Relaxed structures from a DFT study of the aqueous cleavage of the Si-O bond of Si(OH)3-OCH3 (a cluster model of deposited SiO2) by acid hydrolysis with H3O⁺; 3 further explicit waters

They can include metastable forms and fragments. Learned potentials proposed many of the starting structures.

The reactants' complex (1 C, 15 H, 8 O and 1 Si atoms, charge +1, singlet), relaxed in B3LYP-D4 in a continuum of water:
25
pbc="F F F"
C -0.39 2.655 -0.511
O 0.393 1.451 -0.578
Si 0.173 0.25 -1.673
O 0.263 0.794 -3.209
O -1.367 -0.273 -1.444
O 1.302 -0.881 -1.421
O 1.41 0.905 1.879
O 0.962 -2.81 0.484
O -2.298 -0.487 1.137
O -0.079 -1.13 2.22
H -0.406 3.16 -1.488
H 0.075 3.316 0.232
H -1.42 2.424 -0.199
H 1.12 1.047 -3.585
H -1.765 -0.905 -2.062
H 1.19 -1.576 -0.728
H 1.154 1.143 0.953
H 2.353 0.679 1.842
H -2.063 -0.369 0.187
H 1.785 -3.238 0.775
H 0.381 -3.534 0.196
H -0.993 -0.852 1.819
H -2.63 0.375 1.434
H 0.3 -1.835 1.608
H 0.55 -0.312 2.132

The products' complex (1 C, 15 H, 8 O and 1 Si atoms, charge +1, singlet), relaxed in B3LYP-D4 in a continuum of water:
25
pbc="F F F"
C -0.85 -0.155 2.782
O 0.033 -0.937 1.955
Si 1.224 1.502 -0.679
O 1.752 0.642 0.585
O 1.284 0.528 -2.001
O 2.13 2.847 -0.86
O -1.12 -1.881 -0.185
O -2.386 0.194 -0.957
O 0.74 -2.158 -1.905
O -0.337 1.995 -0.545
H -1.622 -0.796 3.231
H -1.321 0.589 2.127
H -0.278 0.357 3.57
H 1.147 0.028 1.074
H 1.075 0.898 -2.873
H 3.097 2.78 -0.871
H -1.663 -1.071 -0.528
H -0.362 -2.045 -0.869
H -0.571 2.664 0.118
H -1.713 0.908 -0.868
H -2.626 0.175 -1.897
H 0.489 -1.605 2.492
H 1.047 -1.224 -1.993
H 1.505 -2.657 -1.577
H -0.676 -1.577 0.673

An intermediate (1 C, 15 H, 8 O and 1 Si atoms, charge +1, singlet), relaxed in B3LYP-D4 in a continuum of water:
25
pbc="F F F"
C -0.274 -0.227 2.938
O -0.782 0.338 1.71
Si 0.124 0.301 0.003
O -1.299 0.621 -0.753
O 1.128 1.507 0.517
O 0.537 -1.265 0.34
O 0.964 0.353 -1.607
O -3.338 0.293 1.178
O 0.024 -0.973 -3.631
O 3.556 0.251 -1.722
H -0.797 0.249 3.777
H -0.435 -1.314 2.948
H 0.798 -0.005 2.994
H -2.138 0.553 -0.258
H 0.982 1.856 1.407
H 1.096 -1.711 -0.313
H 1.976 0.315 -1.64
H 0.581 -0.17 -2.386
H -1.781 0.28 1.668
H -3.847 -0.528 1.279
H -3.904 1.002 1.525
H -0.721 -0.513 -4.05
H -0.334 -1.838 -3.372
H 3.922 -0.448 -1.156
H 3.963 1.071 -1.396
